Relaxed point defects in La2Mo3O12 (C2/c)

Each is one defect in a periodic cell, named by the atoms that it adds and removes. Nearby atoms may have rearranged, and its site needn't be the most stable one. Unless it was free, the lattice is the bulk crystal's, which may come from another functional.

Mo in place of one O atom (La12Mo19O71, charge -1, atomic moments summing to 2.7 μB), loosely relaxed in r2SCAN:
102
Lattice="0 11.9098 0 3.7726 0 -11.4288 -11.3906 5.9549 0.0007" pbc="T T T"
O 2.546 0.584 -11.019
O -4.755 14.944 -10.991
O -1.402 6.454 -10.932
O -0.615 9.257 -10.933
O -5.067 12.305 -10.796
O 3.211 6.492 -10.677
Mo -6.588 13.412 -10.743
Mo 0.977 1.436 -10.578
La 0.959 7.363 -10.464
Mo -2.852 7.47 -10.518
La -6.618 7.546 -10.448
La -2.892 13.349 -10.375
O -4.382 6.625 -10.248
O 2.501 9.468 -10.172
O -0.525 12.511 -10.181
O -1.405 3.523 -10.047
O -4.982 9.386 -9.872
O 1.391 2.306 -9.104
O -6.618 14.055 -9.061
O -7.143 5.486 -9.016
O 0.378 5.47 -8.955
O -2.497 8.249 -8.977
O -3.338 11.498 -8.767
Mo -8.478 16.341 -8.655
Mo -0.996 4.464 -8.571
Mo -4.68 10.426 -8.445
O 1.561 11.429 -8.295
O -2.357 5.482 -8.17
O 0.786 8.215 -8.078
O -6.973 8.304 -8.114
O -6.11 11.352 -8.083
O -3.21 14.276 -8.066
O -0.56 3.472 -7.134
O -8.115 15.442 -7.127
O -4.286 9.48 -6.958
La 0.926 1.475 -6.787
O -5.201 6.563 -6.834
O -1.396 12.559 -6.84
La -6.669 13.36 -6.758
La -2.887 7.406 -6.705
Mo -6.68 7.486 -6.58
O -9.069 12.372 -6.594
Mo -2.904 13.427 -6.561
Mo 0.874 7.43 -6.516
O -0.603 6.438 -6.191
O -8.191 6.537 -6.226
O -1.28 9.188 -6.171
O -4.379 12.443 -6.142
O -5.123 15.215 -6.121
O -9.143 9.467 -6.049
O -2.562 2.647 -5.256
O -6.37 8.639 -5.305
O 0.516 11.361 -5.3
O 1.211 8.589 -5.228
O -7.107 11.385 -5.216
O -3.256 5.437 -5.144
Mo -0.941 10.35 -4.892
Mo -4.764 4.439 -4.83
Mo -8.682 10.605 -4.805
La -8.535 16.323 -4.774
O -6.253 5.342 -4.585
La -4.856 10.504 -4.567
O -2.429 11.233 -4.6
La -1.029 4.405 -4.539
O -7.263 14.226 -4.448
O 0.508 2.365 -4.335
O -3.313 8.412 -4.306
O 1.201 5.551 -4.185
O -0.631 9.545 -3.351
O -8.311 9.713 -3.361
O -4.526 3.59 -3.313
O -9.066 6.293 -3.346
O -1.307 6.677 -3.224
O -5.647 12.326 -3.147
Mo -10.408 7.32 -2.909
Mo -2.887 7.472 -2.837
Mo -6.973 13.462 -2.774
O -4.249 6.406 -2.601
O -0.404 12.282 -2.521
O -8.717 15.421 -2.477
Mo 0.677 6.678 -2.367
O -1.138 3.962 -2.337
O -5.026 9.58 -2.316
O -8.545 12.522 -2.269
O -9.861 8.141 -1.432
O -2.543 8.501 -1.41
O -6.35 14.304 -1.255
La -0.952 10.415 -1.073
La -4.578 4.482 -1.021
Mo -0.575 5.135 -1
O -3.292 11.361 -1.031
O -10.819 14.222 -0.976
O -7.081 5.152 -0.921
La -8.618 10.418 -0.884
Mo -8.566 16.158 -0.868
Mo -4.765 10.4 -0.779
O -2.502 5.699 -0.701
O -10.009 17.193 -0.551
O -3.129 2.623 -0.377
O -6.943 8.61 -0.384
O -6.257 11.352 -0.395
O -10.87 9.994 -0.033

Mo in place of one O atom (La12Mo19O71, charge -3, atomic moments summing to 0.9 μB), loosely relaxed in r2SCAN:
102
Lattice="0 11.9098 0 3.7726 0 -11.4288 -11.3906 5.9549 0.0007" pbc="T T T"
O 2.522 0.623 -11.033
O -4.791 14.931 -10.967
O -1.424 6.486 -10.887
O -0.646 9.314 -10.905
O -5.058 12.302 -10.776
Mo -6.588 13.395 -10.766
O 3.188 6.473 -10.695
Mo 0.969 1.472 -10.586
La 0.969 7.437 -10.461
Mo -2.884 7.481 -10.474
La -6.637 7.562 -10.475
La -2.901 13.36 -10.383
O -4.416 6.626 -10.213
O 2.471 9.493 -10.212
O -0.527 12.519 -10.211
O -1.419 3.536 -10.043
O -4.984 9.371 -9.876
O 1.387 2.306 -9.089
O -6.729 14.03 -9.073
O -7.213 5.449 -9.028
O 0.379 5.472 -8.999
O -2.531 8.274 -8.942
O -3.274 11.458 -8.803
Mo -1.011 4.499 -8.581
Mo -8.506 16.265 -8.625
Mo -4.635 10.414 -8.464
O -2.392 5.502 -8.199
O 1.551 11.371 -8.24
O 1.085 8.237 -8.099
O -7.002 8.285 -8.124
O -6.046 11.373 -8.123
O -3.284 14.282 -8.098
O -0.594 3.468 -7.171
O -8.013 15.477 -7.061
O -4.274 9.474 -6.964
O -5.213 6.507 -6.898
O -1.414 12.642 -6.854
La 0.917 1.503 -6.777
La -6.719 13.32 -6.751
Mo -6.68 7.436 -6.607
La -2.893 7.381 -6.614
Mo -2.928 13.488 -6.563
Mo 0.792 7.506 -6.467
O -0.591 6.335 -6.28
O -9.076 12.378 -6.337
O -8.207 6.534 -6.21
O -1.081 8.967 -6.236
O -4.325 12.428 -6.12
O -5.103 15.131 -6.112
O -9.221 9.507 -6.02
O -6.978 11.309 -5.376
O -6.332 8.555 -5.319
O 0.499 11.371 -5.342
O -2.578 2.704 -5.249
O 1.228 8.725 -5.185
O -3.269 5.398 -5.122
Mo -0.807 10.192 -4.934
Mo -8.678 10.781 -4.937
Mo -4.745 4.363 -4.819
La -8.52 16.309 -4.768
O -2.342 11.008 -4.749
O -6.227 5.285 -4.623
La -4.821 10.401 -4.562
La -0.988 4.469 -4.514
O -7.245 14.187 -4.397
O 0.458 2.349 -4.338
O -3.327 8.3 -4.336
O 1.16 5.593 -4.123
O -9.124 6.281 -3.365
O -8.259 9.988 -3.411
O -4.534 3.533 -3.288
O -1.219 6.754 -3.293
O -0.517 9.573 -3.316
O -5.622 12.261 -3.134
Mo 0.938 1.364 -2.913
Mo -2.923 7.345 -2.755
Mo -6.935 13.418 -2.745
O -4.437 6.41 -2.577
O -0.45 12.311 -2.474
Mo 0.678 6.682 -2.365
O -8.725 15.475 -2.441
O -1.152 4.011 -2.322
O -5.065 9.553 -2.295
O -8.573 12.629 -2.208
O -9.842 8.167 -1.471
O -2.53 8.519 -1.35
O -6.307 14.276 -1.228
La -1.01 10.371 -1.074
O -3.314 11.386 -1.072
La -4.586 4.554 -1.046
Mo -0.556 5.179 -0.979
O -10.807 14.246 -0.958
O -7.1 5.156 -0.861
La -8.622 10.434 -0.938
O -2.525 5.801 -0.817
Mo -4.779 10.415 -0.792
Mo -8.594 16.175 -0.828
O -10.023 17.227 -0.522
O -3.122 2.684 -0.363
O -6.973 8.602 -0.358
O -6.28 11.36 -0.416
O -10.858 9.982 -0.039

Mo in place of one La atom (La11Mo19O72, charge +3), loosely relaxed in r2SCAN:
102
Lattice="0 11.9098 0 3.7726 0 -11.4288 -11.3906 5.9549 0.0007" pbc="T T T"
O -1.354 6.54 -11.206
O 3.594 2.512 -11.051
O -0.579 9.339 -10.953
O -5.24 12.558 -11.021
Mo -2.975 7.216 -10.902
O -4.496 15.213 -10.762
O 3.286 6.805 -10.555
O 2.496 12.143 -10.613
Mo 0.95 13.182 -10.56
Mo -6.607 13.626 -10.607
La 0.908 7.438 -10.414
La -2.888 13.409 -10.353
O -5.293 7.35 -10.315
O -1.356 3.509 -10.158
O -0.621 12.482 -10.215
Mo -6.968 7.11 -10.126
O -4.926 9.86 -10.102
O 2.445 9.423 -10.038
O -2.884 7.83 -9.283
O 1.239 2.217 -9.133
O -7.08 5.502 -8.974
O 0.254 5.534 -9.032
O -6.382 14.256 -8.998
O -3.355 11.727 -8.734
Mo -1.02 4.421 -8.617
Mo 2.832 10.431 -8.62
O -7.162 8.019 -8.483
Mo -4.692 10.6 -8.541
O -2.404 5.383 -8.207
O 0.561 8.323 -8.182
O 1.467 11.402 -8.189
O -6.163 11.485 -8.178
O -3.058 14.387 -8.099
O -0.475 3.522 -7.152
O -4.328 9.462 -7.164
O -8.147 15.469 -7.165
O -5.343 6.659 -6.92
O -9.056 12.59 -6.926
La 0.882 1.446 -6.764
La -2.903 7.405 -6.794
O -1.423 12.578 -6.765
Mo -6.792 7.551 -6.656
La -6.685 13.353 -6.718
Mo 0.863 7.534 -6.633
Mo -2.905 13.493 -6.584
O -8.703 9.039 -6.291
O -8.084 6.411 -6.206
O -0.575 6.482 -6.246
O -1.316 9.179 -6.176
O -4.358 12.456 -6.174
O -5.118 15.153 -6.161
O -6.311 8.648 -5.384
O -2.567 2.736 -5.293
O -3.308 5.436 -5.259
O 1.266 8.681 -5.348
O -7.038 11.354 -5.316
O 0.539 11.37 -5.233
Mo -8.429 10.249 -4.976
Mo -4.709 4.345 -4.851
Mo -0.905 10.309 -4.882
La -0.937 4.496 -4.783
O 1.457 5.147 -4.722
La -4.71 10.445 -4.676
La -8.55 16.388 -4.646
O 0.458 2.391 -4.518
O -6.172 5.25 -4.545
O -2.385 11.186 -4.528
O -3.318 8.304 -4.317
O -7.129 14.347 -4.269
O -8.078 9.565 -3.411
O -4.433 3.505 -3.308
O -1.388 6.422 -3.299
O -9.045 6.462 -3.337
O -0.594 9.496 -3.349
O -5.349 12.347 -3.213
Mo 0.933 1.48 -3.022
Mo -2.768 7.383 -2.869
Mo -6.661 13.413 -2.803
O -0.384 12.36 -2.471
O -1.284 3.574 -2.435
O -4.01 6.251 -2.377
O -8.041 12.432 -2.398
O -4.844 9.712 -2.283
O -8.672 15.867 -2.145
O -10.043 8.558 -1.742
O -2.35 8.323 -1.374
O -6.199 14.362 -1.32
La -1.059 10.48 -1.152
La -4.528 4.263 -1.058
La -8.539 10.419 -1.071
O -3.23 11.54 -0.911
Mo -0.945 3.934 -0.778
O -10.973 10.931 -0.846
Mo -4.717 10.529 -0.747
O -6.976 8.528 -0.561
O -2.872 2.469 -0.451
Mo -8.928 16.332 -0.498
O -6.288 11.371 -0.428
O -10.566 14.958 -0.444
O -2.256 5.008 -0.249
O -10.336 5.614 -0.16
O -7.61 5.691 -0.249

Mo in place of one La atom (La11Mo19O72, charge +2, atomic moments summing to 0.9 μB), loosely relaxed in r2SCAN:
102
Lattice="0 11.9098 0 3.7726 0 -11.4288 -11.3906 5.9549 0.0007" pbc="T T T"
O -1.332 6.541 -11.199
O 3.47 2.684 -11.002
O -0.57 9.315 -10.958
O -5.209 12.532 -10.98
Mo -2.973 7.177 -10.913
O -4.515 15.171 -10.775
O 2.535 12.195 -10.676
Mo 0.95 13.189 -10.565
Mo -6.577 13.616 -10.597
O 3.314 6.794 -10.513
La 0.938 7.413 -10.411
La -2.865 13.406 -10.362
O -5.291 7.293 -10.345
O -0.601 12.434 -10.22
O -1.365 3.516 -10.139
Mo -6.965 7.131 -10.129
O -4.897 9.844 -10.092
O 2.456 9.433 -10.047
O -2.897 7.79 -9.293
O 1.202 2.224 -9.127
O -7.103 5.528 -8.955
O 0.247 5.532 -9.003
O -6.377 14.275 -8.992
O -3.346 11.738 -8.732
Mo -1.026 4.415 -8.593
Mo 2.843 10.435 -8.617
Mo -4.676 10.602 -8.538
O -7.14 8.142 -8.438
O -2.413 5.375 -8.189
O 0.563 8.304 -8.179
O 1.47 11.415 -8.222
O -6.15 11.48 -8.166
O -3.054 14.393 -8.099
O -4.269 9.484 -7.161
O -8.153 15.468 -7.152
O -0.487 3.521 -7.123
O -5.327 6.67 -6.918
O -9.064 12.581 -6.905
La 0.889 1.45 -6.762
La -2.908 7.392 -6.793
O -1.42 12.577 -6.778
Mo -6.791 7.565 -6.708
La -6.69 13.359 -6.722
Mo 0.853 7.525 -6.621
Mo -2.903 13.49 -6.589
O -8.78 9.084 -6.258
O -8.111 6.446 -6.227
O -0.575 6.468 -6.224
O -1.304 9.156 -6.189
O -4.365 12.465 -6.179
O -5.124 15.168 -6.163
O -6.339 8.729 -5.465
O -2.569 2.723 -5.29
O 1.259 8.676 -5.338
O -7.058 11.388 -5.293
O -3.307 5.433 -5.246
O 0.529 11.354 -5.249
Mo -8.443 10.268 -4.952
Mo -4.722 4.358 -4.85
Mo -0.914 10.296 -4.896
La -0.943 4.474 -4.722
O 1.446 5.163 -4.659
La -4.735 10.446 -4.687
La -8.551 16.406 -4.667
O -2.397 11.175 -4.574
O 0.453 2.385 -4.488
O -6.183 5.27 -4.546
O -3.325 8.311 -4.321
O -7.121 14.353 -4.283
O -0.625 9.489 -3.355
O -8.074 9.56 -3.396
O -4.449 3.514 -3.312
O -9.081 6.446 -3.32
O -1.396 6.428 -3.293
O -5.342 12.358 -3.213
Mo 0.909 1.479 -2.985
Mo -2.776 7.393 -2.868
Mo -6.655 13.427 -2.809
O -0.419 12.355 -2.479
O -1.263 3.529 -2.399
O -4.024 6.264 -2.389
O -8.026 12.441 -2.39
O -4.858 9.7 -2.289
O -8.655 15.804 -2.201
O -10.043 8.535 -1.687
O -2.354 8.319 -1.369
O -6.191 14.367 -1.322
La -8.535 10.417 -1.065
La -1.03 10.466 -1.133
La -4.507 4.276 -1.043
O -10.921 11.023 -0.93
O -3.217 11.504 -0.931
Mo -0.879 3.998 -0.757
Mo -4.705 10.511 -0.748
O -6.977 8.495 -0.564
Mo -8.893 16.299 -0.551
O -3.002 2.439 -0.453
O -10.557 14.891 -0.477
O -6.277 11.357 -0.426
O -10.286 5.541 -0.276
O -7.541 5.626 -0.294
O -2.261 5.02 -0.231
